Relaxed structures from a DFT study of Hf(MeCp)2Me(OMe) adsorbed on Mo(110), with half a layer of O in threefold hollows (2×1)

They can include metastable forms and reference structures, such as a clean host or a free molecule. Learned potentials proposed many of the starting structures, and made any amorphous part.

A slab (C14H20HfMo104O14), relaxed in vdW-DF2 with the first 52 atoms held:
153
Lattice="14.0718 0 0 -5.5546 13.6161 0 0 0 32.8576" pbc="T T F"
Mo 2.222 0.524 5.134
Mo 9.258 0.524 5.134
Mo -0.371 1.571 5.134
Mo 6.666 1.571 5.134
Mo 4.073 2.618 5.134
Mo 11.109 2.618 5.134
Mo 1.482 3.666 5.134
Mo 8.517 3.666 5.134
Mo -1.111 4.713 5.134
Mo 5.925 4.713 5.134
Mo 3.333 5.76 5.134
Mo 10.369 5.76 5.134
Mo 0.74 6.808 5.134
Mo 7.777 6.808 5.134
Mo -1.851 7.855 5.134
Mo 5.184 7.855 5.134
Mo 2.593 8.903 5.134
Mo 9.628 8.903 5.134
Mo 0 9.951 5.134
Mo 7.036 9.951 5.134
Mo -2.593 10.998 5.134
Mo 4.444 10.998 5.134
Mo 1.851 12.045 5.134
Mo 8.887 12.045 5.134
Mo -0.74 13.093 5.134
Mo 6.295 13.093 5.134
Mo 0 0 7.417
Mo 7.036 0 7.417
Mo 4.444 1.047 7.417
Mo 11.48 1.047 7.417
Mo 1.851 2.095 7.417
Mo 8.887 2.095 7.417
Mo -0.74 3.142 7.417
Mo 6.295 3.142 7.417
Mo 3.703 4.189 7.417
Mo 10.739 4.189 7.417
Mo 1.111 5.237 7.417
Mo 8.147 5.237 7.417
Mo -1.482 6.284 7.417
Mo 5.555 6.284 7.417
Mo 2.962 7.331 7.417
Mo 9.998 7.331 7.417
Mo 0.371 8.38 7.417
Mo 7.406 8.38 7.417
Mo -2.222 9.427 7.417
Mo 4.814 9.427 7.417
Mo 2.222 10.474 7.417
Mo 9.258 10.474 7.417
Mo -0.371 11.522 7.417
Mo 6.666 11.522 7.417
Mo -2.962 12.569 7.417
Mo 4.073 12.569 7.417
Mo 2.254 0.515 9.668
Mo 9.265 0.509 9.735
Mo -0.34 1.57 9.659
Mo 6.698 1.57 9.747
Mo 4.083 2.615 9.732
Mo 11.115 2.63 9.723
Mo 1.49 3.665 9.734
Mo 8.562 3.67 9.716
Mo 5.953 4.716 9.678
Mo 3.338 5.751 9.7
Mo 10.386 5.768 9.742
Mo 0.766 6.799 9.687
Mo 7.788 6.809 9.734
Mo 5.196 7.846 9.737
Mo -1.829 7.859 9.673
Mo 2.597 8.898 9.732
Mo 9.647 8.916 9.673
Mo 0.012 9.945 9.732
Mo 7.056 9.955 9.684
Mo -2.583 10.995 9.732
Mo 4.478 10.991 9.678
Mo 1.877 12.047 9.678
Mo 8.895 12.045 9.738
Mo -0.711 13.094 9.678
Mo 6.305 13.093 9.733
Mo -1.11 4.706 9.76
Mo 0.143 0.025 11.928
Mo 11.667 1.069 11.919
Mo 6.452 3.191 11.939
Mo 3.864 4.226 11.933
Mo -1.297 6.307 11.917
Mo 10.148 7.378 11.913
Mo 7.556 8.424 11.947
Mo 4.962 9.472 11.946
Mo 2.375 10.515 11.931
Mo -0.218 11.568 11.943
Mo -2.795 12.604 11.94
Mo 6.995 0.012 12.001
Mo 4.404 1.047 12.002
Mo 1.817 2.073 11.96
Mo -0.782 3.172 11.977
Mo 8.11 5.277 12
Mo 5.498 6.282 12.006
Mo 2.914 7.354 11.979
Mo 0.314 8.393 11.984
Mo -2.281 9.451 11.987
Mo 9.199 10.479 12.009
Mo 6.608 11.52 12.013
Mo 4.019 12.588 11.992
Mo 9.021 2.213 12.082
Mo 10.73 4.16 12.149
Mo 1.219 5.354 12.093
O 6.098 1.536 13.138
O 3.496 2.564 13.124
O 0.927 3.493 13.097
O 7.195 6.763 13.138
O 4.606 7.804 13.132
O 2.001 8.861 13.131
O -0.583 9.899 13.13
O -3.164 10.952 13.134
O 8.322 12.007 13.136
O 5.714 13.04 13.133
O 8.659 0.408 13.16
O 9.779 5.792 13.155
O -1.634 4.68 13.498
C 9.803 2.847 14.183
H -2.012 7.943 14.492
H 10.339 1.985 14.58
H 8.777 2.841 14.571
H 10.261 3.762 14.56
O 0.955 5.762 14.633
H 13.235 1.883 14.681
H 2.721 6.86 14.861
H 2.87 5.11 15.183
C 2.229 5.99 15.298
H 0.729 8.517 15.339
H 1.606 2.76 15.395
Hf -0.799 4.997 15.434
H 10.259 6.157 15.378
C -1.935 7.37 15.401
C -0.598 2.445 15.571
C 11.168 6.438 15.886
C 0.696 2.888 15.959
C 0.241 8.492 16.314
H 2.075 6.186 16.361
C -0.896 7.503 16.362
H -0.143 9.499 16.503
H 11.494 2.613 16.605
C 12.551 2.828 16.589
C 11.618 5.968 17.141
H 0.992 8.273 17.076
C 0.59 3.538 17.224
C -1.196 6.597 17.421
H 2.663 4.074 17.526
C -0.78 3.487 17.607
H 11.097 5.27 17.775
C 1.73 4.025 18.088
H -0.608 6.471 18.319
H -1.181 3.875 18.53
H 1.537 5.012 18.518
H 1.884 3.336 18.923
